Relaxed crystal structures

La2Ti2O3Te2 (I4/mmm), relaxed in r2SCAN+U:
{"group": "I4/mmm", "cell": {"a": 4.212, "c": 20.522}, "sites": [["La", "4e", 0, 0, 0.3068], ["Ti", "4c", 0, 0.5, 0], ["Te", "4e", 0, 0, 0.1013], ["O", "4d", 0, 0.5, 0.25], ["O", "2b", 0, 0, 0.5]]}

Ti2SnRu3O12 (I41md), relaxed in r2SCAN+U:
{"group": "I4_1md", "cell": {"a": 6.513, "c": 18.374}, "sites": [["Ru", "4a", 0, 0, 0], ["Ti", "4a", 0, 0, 0.1646], ["Ru", "4a", 0, 0, 0.3313], ["Sn", "4a", 0, 0, 0.5014], ["Ru", "4a", 0, 0, 0.669], ["Ti", "4a", 0, 0, 0.838], ["O", "8b", 0, 0.3007, 0.0018], ["O", "8b", 0, 0.3022, 0.1648], ["O", "8b", 0, 0.3001, 0.3334], ["O", "8b", 0, 0.3118, 0.496], ["O", "8b", 0, 0.2999, 0.6643], ["O", "8b", 0, 0.2993, 0.8363]]}
